Relaxed point defects in Ag3SbSe2S2 (C2)

Each is one defect in a periodic cell, named by the atoms that it adds and removes. Nearby atoms may have rearranged, and its site needn't be the most stable one. Unless it was free, the lattice is the bulk crystal's, which may come from another functional.

One interstitial Cu atom (Ag18CuS12Sb6Se12, charge +1), loosely relaxed in r2SCAN+rVV10:
49
Lattice="3.5941 -8.5355 5.2647 3.5941 8.5355 5.2647 -5.4537 0 11.0233" pbc="T T T"
S 0.555 -1.288 1.849
Ag 1.602 -0.291 3.895
Se -0.37 1.612 4.519
Ag 3.57 -7.967 5.297
Ag 3.464 -2.263 5.257
Ag 3.551 3.339 5.289
Se 1.249 -1.237 6.262
Se 1.32 4.363 6.251
Ag -0.739 -3.17 6.844
Ag -0.649 2.486 6.922
S 4.022 -4.109 7.072
S 4.022 1.55 7.178
S -2.396 -1.343 7.483
Sb 2.376 5.909 7.945
Sb 2.248 -5.428 7.984
Sb 2.234 0.25 8.056
S 0.443 -4.123 8.848
S 0.461 1.577 8.947
Ag 5.097 -3.251 9.137
Ag 5.224 2.412 9.204
Ag -1.121 -0.291 9.42
Se 3.154 -1.329 9.81
Se 3.269 4.383 9.771
Se -3.209 1.47 10.028
Ag 0.872 -2.286 10.72
Ag 0.939 -7.717 10.767
Ag 1.022 3.405 10.801
Cu 0.484 6.094 10.804
Se 4.89 1.468 11.563
Se -1.265 4.561 11.607
Se -1.366 -1.351 11.752
Ag 2.82 -0.461 12.21
Ag -3.391 2.609 12.305
Ag -3.354 -3.215 12.428
S 1.265 -4.217 12.553
S 1.334 1.523 12.657
Sb -0.506 -5.472 13.545
Sb -0.529 0.295 13.495
Sb -0.569 5.855 13.715
Ag 2.178 -2.72 14.235
S 4.266 -1.206 14.206
S -2.318 1.623 14.326
S -2.291 -4.188 14.452
Ag 2.467 2.533 14.644
Se 0.27 -1.225 15.363
Se 0.398 4.251 15.386
Se 2.224 1.502 17
Ag 0.241 -0.267 17.774
S 1.238 -1.337 19.77

One interstitial Cu atom (Ag18CuS12Sb6Se12, charge +3), loosely relaxed in r2SCAN+rVV10:
49
Lattice="3.5941 -8.5355 5.2647 3.5941 8.5355 5.2647 -5.4537 0 11.0233" pbc="T T T"
S 0.539 -1.305 1.795
Ag 1.54 -0.24 3.803
Se -0.336 1.628 4.567
Se 1.405 -1.245 6.184
Se 1.297 4.235 6.215
S 4.025 -4.073 7.038
Ag -0.78 2.523 6.963
S 3.935 1.719 7.239
S -2.517 -1.253 7.32
Ag -0.508 -2.693 7.388
Sb 2.373 5.844 7.825
Sb 2.332 -5.474 7.953
Sb 2.257 0.236 8.054
S 0.527 -4.245 8.932
S 0.355 1.421 8.874
Ag 5.06 -3.286 9.151
Ag -1.311 -0.416 9.356
Ag 4.872 2.646 9.357
Se 3.187 -1.314 9.839
Se 3.046 4.631 10.044
Se -3.193 1.504 10.086
Ag 0.934 -7.744 10.677
Ag 0.938 -2.322 10.69
Ag 0.95 3.097 10.676
Cu 0.897 5.709 10.762
Se -1.185 4.521 11.51
Se 5.009 1.366 11.56
Se -1.314 -1.436 11.724
Ag 2.89 -0.434 12.265
Ag -3.357 -3.219 12.38
Ag -3.303 2.742 12.351
S 1.223 -4.155 12.656
S 1.364 1.482 12.658
Sb -0.501 0.228 13.45
Sb -0.545 -5.471 13.572
Sb -0.591 5.883 13.644
S 4.265 -1.355 14.195
S -2.273 1.582 14.275
S -2.387 -4.207 14.435
Ag 2.102 -2.684 14.416
Ag 2.427 2.516 14.628
Se 0.404 4.282 15.315
Se 0.319 -1.088 15.488
Ag -1.899 -2.307 16.129
Ag -1.849 -8.016 16.173
Ag -1.894 3.365 16.195
Se 2.234 1.527 16.996
Ag 0.196 -0.011 17.907
S 1.171 -1.375 19.704

One interstitial Cu atom (Ag18CuS12Sb6Se12, charge -1), relaxed in r2SCAN+rVV10:
49
Lattice="3.5941 -8.5355 5.2647 3.5941 8.5355 5.2647 -5.4537 0 11.0233" pbc="T T T"
S 0.407 -1.192 1.827
Ag 1.561 -0.417 3.9
Se -0.174 1.786 4.523
Ag 3.5 -7.907 5.219
Ag 3.511 3.017 5.321
Ag 3.258 -2.248 5.394
Se 1.413 4.347 6.176
Se 1.055 -1.183 6.317
Ag -0.618 -3.415 6.878
Ag -0.645 2.719 7.008
S 4.025 -4.01 7.121
S 4.104 1.362 7.207
S -2.253 -1.665 7.63
Sb 2.272 -5.371 7.994
Sb 2.294 5.923 7.951
Sb 2.184 0.232 8.096
S 0.427 -4.215 8.986
S 0.472 1.643 8.962
Ag 5.114 -3.069 9.143
Ag -1.519 0.181 9.141
Ag 5.202 2.476 9.145
Se 3.146 4.328 9.741
Se -3.491 1.737 9.837
Se 3.085 -1.324 9.881
Ag 1.092 -7.111 10.617
Ag 0.912 3.418 10.834
Ag 0.943 -2.458 10.945
Cu 0.281 7.474 11.05
Se -1.344 -1.196 11.472
Se 4.854 1.565 11.557
Se -1.385 4.308 11.79
Ag 2.818 -0.291 12.221
Ag -3.492 2.597 12.249
Ag -3.192 -2.875 12.548
S 1.226 1.559 12.711
S 1.408 -4.004 12.897
Sb -0.769 -5.234 13.189
Sb -0.583 0.185 13.426
Sb -0.569 5.701 13.747
S 4.162 -1.18 14.156
S -2.391 1.498 14.249
S -2.443 -4.054 14.579
Ag 2.255 2.541 14.837
Ag 2.469 -2.923 14.864
Se 0.024 -1.546 15.147
Se 0.275 4.215 15.616
Se 2.451 0.794 16.774
Ag 0.143 -0.55 17.527
S 1.322 -1.294 19.656

One interstitial Cu atom (Ag18CuS12Sb6Se12, atomic moments summing to 0.7 μB), loosely relaxed in r2SCAN+rVV10:
49
Lattice="3.5941 -8.5355 5.2647 3.5941 8.5355 5.2647 -5.4537 0 11.0233" pbc="T T T"
S 0.56 -1.297 1.872
Ag 1.635 -0.294 3.902
Se -0.354 1.628 4.513
Ag 3.508 -2.27 5.243
Ag 3.539 -8.005 5.304
Ag 3.559 3.388 5.281
Se 1.294 -1.263 6.254
Se 1.319 4.366 6.262
Ag -0.729 -3.16 6.831
Ag -0.651 2.496 6.927
S 4.026 -4.104 7.093
S 3.998 1.572 7.165
S -2.245 -1.226 7.379
Sb 2.24 -5.424 7.985
Sb 2.377 5.905 7.964
Sb 2.234 0.254 8.053
S 0.421 -4.137 8.844
S 0.466 1.584 8.949
Ag 5.097 -3.223 9.156
Ag 5.227 2.389 9.197
Ag -1.121 -0.285 9.444
Se 3.111 -1.333 9.826
Se 3.294 4.37 9.765
Se -3.227 1.437 10.047
Ag 0.823 -2.269 10.709
Ag 1.002 -7.776 10.81
Ag 1.036 3.417 10.783
Cu 0.447 6.117 10.871
Se -1.267 4.496 11.49
Se 4.88 1.473 11.571
Se -1.399 -1.345 11.763
Ag 2.8 -0.467 12.231
Ag -3.38 2.625 12.303
Ag -3.344 -3.235 12.435
S 1.232 -4.226 12.519
S 1.352 1.538 12.672
Sb -0.501 -5.514 13.541
Sb -0.526 0.315 13.483
Sb -0.576 5.963 13.677
Ag 2.181 -2.792 14.248
S 4.253 -1.231 14.206
S -2.315 1.639 14.334
S -2.271 -4.217 14.461
Ag 2.451 2.531 14.707
Se 0.291 -1.224 15.328
Se 0.402 4.231 15.41
Se 2.255 1.427 17.024
Ag 0.183 -0.277 17.724
S 1.104 -1.25 19.788

One interstitial Cu atom (Ag18CuS12Sb6Se12, charge +2, atomic moments summing to 0.8 μB), loosely relaxed in r2SCAN+rVV10:
49
Lattice="3.5941 -8.5355 5.2647 3.5941 8.5355 5.2647 -5.4537 0 11.0233" pbc="T T T"
S 0.55 -1.303 1.801
Ag 1.596 -0.234 3.782
Se -0.365 1.582 4.54
Ag 3.562 -7.963 5.232
Ag 3.558 3.378 5.223
Se 1.384 -1.202 6.179
Se 1.294 4.292 6.241
Ag -0.737 2.515 6.912
S 4.072 -4.144 7.056
S 3.964 1.687 7.228
Ag -0.506 -2.74 7.322
S -2.525 -1.269 7.319
Sb 2.366 5.89 7.863
Sb 2.314 -5.471 7.969
Sb 2.248 0.257 8.054
S 0.359 1.457 8.883
S 0.539 -4.205 8.956
Ag 5.08 -3.288 9.15
Ag -1.187 -0.477 9.325
Ag 4.976 2.621 9.301
Se 3.152 -1.332 9.805
Se -3.223 1.435 9.992
Se 3.03 4.609 10.025
Ag 0.893 -7.681 10.726
Ag 0.901 -2.293 10.774
Ag 0.934 3.092 10.762
Cu 0.885 5.718 10.765
Se -1.231 4.536 11.51
Se 4.927 1.429 11.558
Se -1.375 -1.377 11.736
Ag 2.906 -0.521 12.242
Ag -3.297 2.613 12.253
Ag -3.374 -3.25 12.375
S 1.244 -4.172 12.656
S 1.383 1.438 12.66
Sb -0.515 0.247 13.48
Sb -0.555 -5.456 13.566
Sb -0.621 5.892 13.642
S 4.274 -1.287 14.236
S -2.265 1.637 14.293
Ag 2.174 -2.682 14.366
S -2.36 -4.16 14.451
Ag 2.437 2.537 14.604
Se 0.4 4.296 15.297
Se 0.314 -1.135 15.441
Ag -1.895 -2.321 16.234
Se 2.18 1.573 16.986
Ag 0.196 -0.101 17.857
S 1.175 -1.35 19.741

One interstitial Mg atom (Ag18MgS12Sb6Se12, charge +2), loosely relaxed in r2SCAN+rVV10:
49
Lattice="3.5941 -8.5355 5.2647 3.5941 8.5355 5.2647 -5.4537 0 11.0233" pbc="T T T"
S 0.542 -1.364 1.767
Ag 1.576 -0.24 3.703
Se -0.382 1.525 4.498
Se 1.395 -1.183 6.129
Se 1.3 4.251 6.216
Ag -0.755 2.489 6.839
S 4.065 -4.153 7.064
S 4.024 1.656 7.216
Ag -0.364 -2.602 7.509
S -2.454 -1.216 7.487
Sb 2.355 5.848 7.841
Sb 2.302 -5.504 7.937
Sb 2.275 0.267 8.009
S 0.387 1.491 8.813
S 0.548 -4.272 8.991
Ag 5.122 -3.324 9.144
Ag 5.166 2.523 9.249
Ag -1.056 -0.396 9.51
Se 3.149 -1.378 9.725
Se -3.173 1.445 10.011
Se 3.047 4.612 9.992
Ag 0.881 -7.716 10.711
Ag 0.988 3.037 10.72
Ag 0.886 -2.289 10.752
Mg 0.939 5.915 10.784
Se 4.922 1.421 11.519
Se -1.18 4.528 11.533
Se -1.376 -1.412 11.813
Ag 2.806 -0.442 12.063
Ag -3.376 2.555 12.28
Ag -3.374 -3.313 12.396
S 1.238 -4.216 12.597
S 1.365 1.477 12.694
Sb -0.521 0.264 13.514
Sb -0.529 -5.491 13.566
Sb -0.601 5.85 13.668
S 4.202 -1.25 14.061
Ag 2.129 -2.721 14.295
S -2.28 1.64 14.314
S -2.304 -4.167 14.459
Ag 2.455 2.486 14.671
Se 0.439 4.271 15.316
Se 0.339 -1.153 15.42
Ag -1.853 -7.976 16.262
Ag -1.854 -2.325 16.27
Ag -1.858 3.355 16.266
Se 2.181 1.503 17.022
Ag 0.189 -0.206 17.842
S 1.206 -1.379 19.757

One interstitial Mg atom (Ag18MgS12Sb6Se12), relaxed in r2SCAN+rVV10:
49
Lattice="3.5941 -8.5355 5.2647 3.5941 8.5355 5.2647 -5.4537 0 11.0233" pbc="T T T"
S 0.457 -1.308 1.903
Ag 1.291 -0.168 3.975
Se -0.829 1.331 4.664
Ag 3.575 3.287 5.248
Mg 3.706 -5.18 5.442
Se 1.242 -1.435 6.28
Se 1.355 4.229 6.291
Se 1.725 -6.618 6.351
S 4.46 -3.421 6.843
Ag -0.716 -3.246 6.994
Ag -0.621 2.365 6.971
S 3.968 1.301 7.111
S -2.237 -1.271 7.508
Sb 2.232 5.919 7.984
Sb 2.151 0.099 8.076
Sb 2.385 -5.071 8.513
S 0.123 -4.357 9.026
S 0.508 1.567 9.017
Ag 4.903 2.456 9.045
Ag 5.197 -3.185 9.29
Ag -1.354 -0.045 9.465
Se 3.301 4.513 9.808
Se 3.04 -1.414 9.899
Se -3.305 1.895 10.286
Ag 0.74 -2.458 10.654
Ag 1.158 3.404 10.769
Se -1.073 4.437 11.635
Se -1.425 -1.386 11.673
Ag 3.18 -0.061 12.079
Ag -3.519 -3.169 12.256
S 1.304 -4.264 12.56
S 1.372 1.583 12.632
Ag -3.036 3.296 13.135
Sb -0.482 -5.584 13.367
Sb -0.464 0.226 13.356
Sb -0.427 5.927 13.572
S 4.002 -1.337 14.065
S -2.305 -4.237 14.24
S -2.295 1.408 14.414
Ag 2.302 -3.122 14.503
Ag 2.357 2.193 14.816
Se 0.381 -1.293 15.156
Se 0.37 4.223 15.286
Ag -2.084 -1.991 15.864
Ag 4.184 0.297 16.117
Ag -1.814 -8.145 16.286
Se 1.96 1.258 17.122
Ag -0.059 -0.75 17.669
S 1.371 -1.307 19.701

One interstitial Mg atom (Ag18MgS12Sb6Se12, charge +1, atomic moments summing to 0.7 μB), loosely relaxed in r2SCAN+rVV10:
49
Lattice="3.5941 -8.5355 5.2647 3.5941 8.5355 5.2647 -5.4537 0 11.0233" pbc="T T T"
S 0.502 -1.344 1.939
Ag 1.501 -0.348 3.993
Se -0.559 1.308 4.655
Ag 3.562 3.375 5.228
Se 1.277 -1.42 6.316
Se 1.335 4.265 6.303
Ag -0.627 2.376 6.945
S 4.073 -3.789 7.047
Ag -0.801 -3.135 6.983
S 3.908 1.433 7.108
S -2.321 -1.21 7.494
Sb 2.215 5.948 7.995
Sb 2.152 0.157 8.092
Sb 2.267 -5.287 8.325
S 0.158 -4.238 8.966
S 0.443 1.546 9.016
Ag 4.876 2.705 8.952
Ag 5.179 -3.19 9.286
Ag -1.248 -0.226 9.5
Se 3.068 -1.4 9.86
Se 3.152 4.524 9.852
Se -3.272 1.797 10.242
Ag 0.772 -2.391 10.692
Ag 0.764 -8.081 10.81
Ag 0.955 3.451 10.783
Se 5.229 1.744 11.464
Se -1.295 4.489 11.663
Se -1.425 -1.412 11.757
Ag 3.067 -0.151 12.09
Ag -3.535 -3.255 12.285
S 1.367 -4.221 12.556
S 1.322 1.574 12.589
Ag -3.106 3.168 13.139
Sb -0.421 -5.546 13.355
Sb -0.446 0.209 13.429
Sb -0.481 5.952 13.558
S 4.029 -1.259 14.098
S -2.208 -4.167 14.282
Ag 2.392 -3.107 14.501
S -2.242 1.392 14.494
Ag 2.391 2.283 14.707
Se 0.461 -1.286 15.252
Se 0.373 4.266 15.255
Ag -1.882 -2.024 16.154
Ag -1.744 -8.289 16.274
Mg -1.762 -5.412 16.353
Se 2.084 1.366 17.034
Ag 0.044 -0.423 17.641
S 1.255 -1.325 19.637

One interstitial N atom (Ag18NS12Sb6Se12, charge -3), loosely relaxed in r2SCAN+rVV10:
49
Lattice="3.5941 -8.5355 5.2647 3.5941 8.5355 5.2647 -5.4537 0 11.0233" pbc="T T T"
S 0.466 -1.25 2.07
Ag 1.557 -0.14 4.081
Se -0.635 1.608 4.495
Ag 3.706 -7.581 5.546
Se 1.259 -1.527 6.231
Se 1.425 4.23 6.375
Ag -0.814 2.589 6.856
Ag -1.008 -3.35 6.986
S -2.528 -1.374 7.23
S 4.002 1.395 7.179
Sb 2.368 -5.08 8.031
Sb 2.198 0.043 7.971
Sb 2.284 5.927 8.089
S 0.415 1.431 8.75
S 0.229 -4.326 8.912
Ag -1.424 -0.278 9.147
Ag 5.157 2.454 9.247
Ag 5.406 -3.004 9.516
Se 2.959 -1.501 9.822
Se 3.407 4.481 9.847
Se -3.227 1.703 9.962
Ag 1.487 2.935 10.548
Ag 0.733 -7.989 10.638
Ag 0.508 -2.365 10.569
Se -0.71 4.011 11.486
Se -1.601 -1.179 11.558
Se 4.984 1.662 11.713
Ag -3.503 -3.138 12.114
Ag 3.095 -0.392 12.142
Ag -3.124 3.007 12.249
S 1.317 1.299 12.545
S 1.176 -4.048 12.579
Sb -0.857 5.891 13.284
Sb -0.606 -5.43 13.378
Sb -0.487 0.008 13.547
S -2.342 1.519 14.15
S -2.424 -4.123 14.217
S 3.959 -1.469 14.179
Ag 2.175 2.359 14.614
Ag 2.057 -3.174 14.751
Se 0.234 4.276 15.081
S -1.713 7.229 15.187
Se 0.496 -1.403 15.92
Ag -2.007 -2.385 16.037
Ag -1.905 3.179 16.145
Se 2.04 1.383 17.003
N 0.727 -2.023 17.745
S -0.434 -3.264 18.099
Ag 0.359 -0.041 19.049

One interstitial N atom (Ag18NS12Sb6Se12, charge -1), loosely relaxed in r2SCAN+rVV10:
49
Lattice="3.5941 -8.5355 5.2647 3.5941 8.5355 5.2647 -5.4537 0 11.0233" pbc="T T T"
S 0.454 -1.138 1.917
Ag 1.557 -0.185 3.983
Se -0.647 1.5 4.62
Ag 3.497 -7.767 5.456
Se 1.461 -1.396 6.225
Se 1.409 4.469 6.169
Ag -0.814 -3.093 6.913
Ag -0.627 2.731 6.92
S 4.055 -4.295 7.155
S 3.998 1.723 7.167
S -2.306 -1.142 7.401
Sb 2.277 0.272 7.962
Sb 2.266 6.033 7.965
Sb 2.176 -5.428 8.087
S 0.529 1.64 8.842
S 0.42 -4.018 8.9
Ag 5.081 -3.05 9.027
Ag 5.233 2.566 9.205
Ag -0.936 4.71 9.169
Ag -1.136 -0.121 9.423
Se 3.12 -1.221 9.83
Se -3.379 1.475 9.848
Se 3.367 4.619 9.768
Ag 0.665 -8.109 10.678
Ag 0.778 -2.07 10.703
Ag 1.257 3.437 10.682
Se 4.756 1.635 11.563
Se -1.116 3.889 11.61
Se -1.429 -1.157 11.755
N -1.776 5.555 12.169
Ag -3.377 -3.005 12.295
Ag 2.836 -0.312 12.261
Ag -3.327 2.428 12.257
S 1.178 -4.038 12.485
S 1.148 1.47 12.604
Sb -0.575 -5.392 13.383
Sb -0.673 6.396 13.645
Sb -0.388 0.018 13.811
S 3.892 -1.52 14.161
S -2.304 -4.049 14.331
S -2.256 1.516 14.319
Ag 2.259 2.72 14.419
Se 0.224 4.562 15.124
Se 0.937 -1.884 16.081
Ag -1.921 3.373 16.084
Ag -1.655 -2.317 16.363
Se 2.077 1.679 16.797
Ag 0.069 -0.112 17.674
S 1.109 -0.989 19.893

One interstitial N atom (Ag18NS12Sb6Se12, charge +1), loosely relaxed in r2SCAN+rVV10:
49
Lattice="3.5941 -8.5355 5.2647 3.5941 8.5355 5.2647 -5.4537 0 11.0233" pbc="T T T"
S 0.385 -1.293 1.81
Ag 1.585 -0.472 3.855
Se -0.31 1.536 4.529
Ag 3.346 3.244 5.237
Ag 3.443 -2.418 5.262
Ag 3.585 -7.819 5.458
Se 1.244 -1.352 6.23
Se 1.184 4.39 6.247
Ag -0.741 -3.263 6.934
Ag -0.702 2.405 6.898
S 4.04 -4.16 7.148
S 3.919 1.689 7.246
S -2.335 -1.372 7.423
Sb 2.217 0.178 8.011
Sb 2.19 5.946 7.987
Sb 2.247 -5.446 8.073
S 0.472 -4.112 8.939
S 0.436 1.482 8.914
Ag 5.236 -3.271 9.16
Ag 5.11 2.545 9.299
Ag -1.165 -0.364 9.38
Se 3.236 -1.364 9.753
Se 3.189 4.456 9.787
Se -3.268 1.383 10.039
Ag 1.041 3.284 10.722
Ag 1.118 -8.124 10.763
Ag 1.003 -2.364 10.792
Se 4.842 1.521 11.61
Se -1.282 4.15 11.631
Se -1.315 -1.463 11.693
Ag 2.893 -0.466 12.106
Ag -3.389 2.563 12.33
Ag -3.383 -3.092 12.445
S 1.309 1.408 12.622
S 1.35 -4.228 12.72
Sb -0.49 5.725 13.446
Sb -0.484 -5.519 13.486
Sb -0.517 0.139 13.472
S 4.022 -1.279 14.172
S -2.329 1.433 14.319
S -2.297 -4.252 14.363
Ag 2.213 2.793 14.443
Ag 2.354 -3.05 14.685
Se 0.245 -1.417 15.331
Se 0.185 4.269 15.397
Se 2.456 1.566 16.773
Ag 0.169 0.308 17.228
S 1.184 -0.317 19.445
N 1.352 -1.884 19.452

One interstitial N atom (Ag18NS12Sb6Se12, charge +3), loosely relaxed in r2SCAN+rVV10:
49
Lattice="3.5941 -8.5355 5.2647 3.5941 8.5355 5.2647 -5.4537 0 11.0233" pbc="T T T"
S 0.455 -1.24 1.93
Ag 1.486 -0.162 3.97
Se -0.537 1.5 4.721
Ag 3.452 3.273 5.283
Se 1.287 4.483 6.087
Se 1.336 -1.374 6.26
Ag -0.696 -3.186 6.867
Ag -0.382 2.622 7.065
S 3.99 1.542 7.158
S -2.234 -1.301 7.543
N 3.686 -4.413 7.671
Sb 2.265 5.919 7.998
Sb 2.224 0.227 8.063
Sb 2.026 -5.622 8.188
Ag 5.056 -3.212 8.833
S 0.42 -4.059 8.946
S 0.508 1.552 9.058
Ag 5.184 2.513 9.128
Ag -1.385 -0.006 9.445
Se 3.191 -1.355 9.777
Se 3.23 4.401 9.761
Se -3.57 1.377 10.168
Ag 6.838 0.386 10.651
Ag 0.847 -8.119 10.913
Ag 1.032 -2.373 10.875
Ag 1.111 3.353 10.901
Se 4.705 1.586 11.504
Se -1.12 4.648 11.497
Se -1.211 -1.305 11.7
Ag -2.761 2.796 12.147
Ag 2.901 -0.466 12.172
Ag -3.218 -2.898 12.445
S 1.28 -4.326 12.616
S 1.392 1.515 12.701
Sb -0.55 -5.541 13.51
Sb -0.47 0.29 13.527
Sb -0.446 5.894 13.611
Ag 2.268 -2.846 14.246
S 4.141 -1.249 14.188
S -2.336 1.604 14.285
S -2.304 -4.149 14.376
Ag 2.276 2.752 14.66
Se 0.373 -1.23 15.373
Se 0.27 4.312 15.471
Ag -1.934 -1.955 16.177
Se 2.181 1.482 16.946
S -1.168 -4.197 17.247
Ag 0.266 -0.239 17.809
S 1.254 -1.434 19.725

One interstitial N atom (Ag18NS12Sb6Se12, charge -2, atomic moments summing to 0.7 μB), loosely relaxed in r2SCAN+rVV10:
49
Lattice="3.5941 -8.5355 5.2647 3.5941 8.5355 5.2647 -5.4537 0 11.0233" pbc="T T T"
S 0.461 -1.172 1.904
Ag 1.517 -0.159 3.96
Se -0.643 1.502 4.637
Ag 3.525 -7.824 5.406
Se 1.421 4.422 6.141
Se 1.565 -1.432 6.184
Ag -0.633 -3.172 6.847
Ag -0.611 2.754 6.941
S 4.022 -4.298 7.128
S 3.936 1.727 7.143
S -2.029 -1.194 7.249
Sb 2.265 5.999 7.93
Sb 2.238 0.261 7.974
Sb 2.174 -5.465 8.09
S 0.378 -4.115 8.911
S 0.524 1.667 8.871
Ag 4.934 -3.036 9.025
Ag 5.275 2.504 9.151
Ag -1.096 -0.207 9.339
Ag -0.997 4.663 9.258
Se 3.372 4.532 9.693
Se 2.938 -1.264 9.872
Se -3.314 1.474 9.87
Ag 0.697 -8.172 10.694
Ag 0.616 -2.167 10.726
Ag 1.234 3.465 10.717
Se 4.776 1.624 11.54
Se -1.524 -1.074 11.742
Se -1.078 4.023 11.751
Ag -3.302 2.487 12.246
N -1.644 5.732 12.248
Ag -3.353 -3.067 12.259
Ag 2.867 -0.259 12.308
S 1.187 -4.02 12.518
S 1.134 1.49 12.604
Sb -0.557 -5.415 13.389
Sb -0.601 6.742 13.735
Sb -0.413 0.036 13.799
S 3.897 -1.564 14.143
S -2.288 -4.058 14.329
S -2.269 1.544 14.323
Ag 2.145 2.674 14.524
Se 0.207 4.66 15.062
Ag -1.864 3.438 16.036
Se 1.033 -1.838 16.131
Ag -1.564 -2.33 16.297
Se 2.109 1.579 16.865
Ag -0.033 -0.134 17.653
S 0.811 -0.954 19.934

One interstitial N atom (Ag18NS12Sb6Se12, atomic moments summing to 0.7 μB), loosely relaxed in r2SCAN+rVV10:
49
Lattice="3.5941 -8.5355 5.2647 3.5941 8.5355 5.2647 -5.4537 0 11.0233" pbc="T T T"
S 0.396 -1.293 1.813
Ag 1.566 -0.456 3.863
Se -0.326 1.558 4.534
Ag 3.465 -2.4 5.227
Ag 3.371 3.316 5.209
Ag 3.598 -7.846 5.424
Se 1.273 -1.347 6.238
Se 1.174 4.414 6.272
Ag -0.745 -3.265 6.902
Ag -0.699 2.425 6.919
S 4.022 -4.162 7.114
S 3.883 1.745 7.216
S -2.311 -1.376 7.416
Sb 2.239 0.204 8.004
Sb 2.204 5.955 7.999
Sb 2.241 -5.437 8.061
S 0.475 -4.091 8.917
S 0.441 1.47 8.92
Ag 5.164 -3.322 9.165
Ag 5.137 2.504 9.269
Ag -1.166 -0.38 9.377
Se 3.206 -1.355 9.764
Se 3.21 4.442 9.773
Se -3.185 1.456 10.026
Ag 1.046 3.294 10.7
Ag 1.105 -8.099 10.786
Ag 0.98 -2.34 10.789
Se 4.845 1.533 11.609
Se -1.34 -1.454 11.697
Se -1.242 4.128 11.676
Ag 2.908 -0.465 12.132
Ag -3.397 -3.121 12.417
Ag -3.409 2.536 12.356
S 1.309 1.406 12.613
S 1.359 -4.183 12.711
Sb -0.459 -5.511 13.485
Sb -0.515 0.142 13.474
Sb -0.516 5.76 13.476
S 4.033 -1.282 14.197
S -2.322 1.438 14.338
S -2.29 -4.251 14.355
Ag 2.27 2.751 14.439
Ag 2.389 -3.095 14.725
Se 0.28 -1.412 15.314
Se 0.238 4.247 15.372
Se 2.445 1.572 16.799
Ag 0.121 0.276 17.22
N 1.314 -1.977 19.472
S 1.009 -0.398 19.49

One interstitial N atom (Ag18NS12Sb6Se12, charge +2, atomic moments summing to 0.7 μB), loosely relaxed in r2SCAN+rVV10:
49
Lattice="3.5941 -8.5355 5.2647 3.5941 8.5355 5.2647 -5.4537 0 11.0233" pbc="T T T"
S 0.357 -1.296 1.816
Ag 1.59 -0.481 3.844
Se -0.297 1.54 4.523
Ag 3.341 3.194 5.235
Ag 3.404 -2.443 5.263
Ag 3.516 -7.823 5.469
Se 1.217 -1.361 6.22
Se 1.201 4.345 6.261
Ag -0.73 2.384 6.9
Ag -0.699 -3.242 6.996
S 4.061 -4.142 7.155
S 3.913 1.668 7.255
S -2.367 -1.381 7.426
Sb 2.215 0.132 8.012
Sb 2.184 5.916 7.994
Sb 2.273 -5.434 8.096
S 0.445 1.458 8.902
S 0.507 -4.098 9.001
Ag 5.301 -3.291 9.189
Ag 5.071 2.536 9.287
Ag -1.199 -0.346 9.389
Se 3.317 -1.331 9.764
Se 3.185 4.468 9.823
Se -3.341 1.334 10.024
Ag 1.137 -8.145 10.749
Ag 1.044 3.263 10.693
Ag 1.111 -2.357 10.805
Se 4.812 1.574 11.634
Se -1.279 4.124 11.592
Se -1.229 -1.489 11.683
Ag 2.886 -0.426 12.108
Ag -3.416 2.549 12.298
Ag -3.355 -3.033 12.421
S 1.313 1.433 12.645
S 1.356 -4.244 12.754
Sb -0.482 5.67 13.399
Sb -0.505 -5.488 13.51
Sb -0.521 0.151 13.469
S 4.021 -1.292 14.159
S -2.353 1.43 14.291
S -2.343 -4.239 14.35
Ag 2.212 2.851 14.431
Ag 2.303 -2.994 14.702
Se 0.205 -1.408 15.363
Se 0.15 4.28 15.4
Se 2.48 1.59 16.745
Ag 0.206 0.389 17.194
N 1.372 -1.898 19.413
S 1.203 -0.343 19.415

One interstitial C atom (Ag18CS12Sb6Se12, charge +2), relaxed in r2SCAN+rVV10:
49
Lattice="3.5941 -8.5355 5.2647 3.5941 8.5355 5.2647 -5.4537 0 11.0233" pbc="T T T"
S 0.367 -1.08 1.729
Ag 1.42 -0.48 3.881
Se -0.35 1.542 4.469
Ag 3.31 -7.956 5.13
Ag 3.228 -2.44 5.142
Ag 3.421 3.529 5.429
Se 1.176 -1.257 6.294
Se 1.135 4.41 6.31
Ag -0.91 -3.223 6.774
Ag -0.738 2.373 6.815
S 3.977 1.61 7.013
S 3.786 -4.032 7.223
S -2.332 -1.329 7.536
Sb 2.246 6.038 7.92
Sb 2.227 0.298 7.977
Sb 2.061 -5.454 8.06
S 0.384 -3.974 8.858
S 0.388 1.53 8.903
Ag 4.998 2.399 9.149
Ag 5.079 -3.241 9.212
Ag -1.108 -0.4 9.532
Se 3.53 4.733 9.66
Se 3.239 -1.183 9.781
Se -3.26 1.304 10.06
Ag 1.507 3.254 10.219
Ag 1.11 -8.177 10.708
Ag 1.209 -2.522 10.806
Se 4.642 1.531 11.55
Se -1.037 -1.516 11.825
Se -1.649 4.22 12.12
Ag 2.964 -0.489 12.257
S 1.094 2.85 12.681
S 1.4 -4.288 12.833
C -0.565 2.791 12.826
Ag -3.127 -2.589 12.992
Sb 0.429 -0.223 13.441
Sb -0.431 -5.652 13.48
S -1.418 1.634 13.728
Sb -0.542 6.038 13.812
S 3.975 -1.476 14.318
S -2.274 -4.451 14.383
Ag 2.37 -3.324 14.967
Ag 2.213 3.183 15.108
Se 0.184 -1.67 15.519
Se 0.153 4.677 15.802
Se 2.436 1.358 16.86
Ag -0.445 -5.78 17.171
Ag 0.289 -0.079 17.557
S 1.092 -1.283 19.619
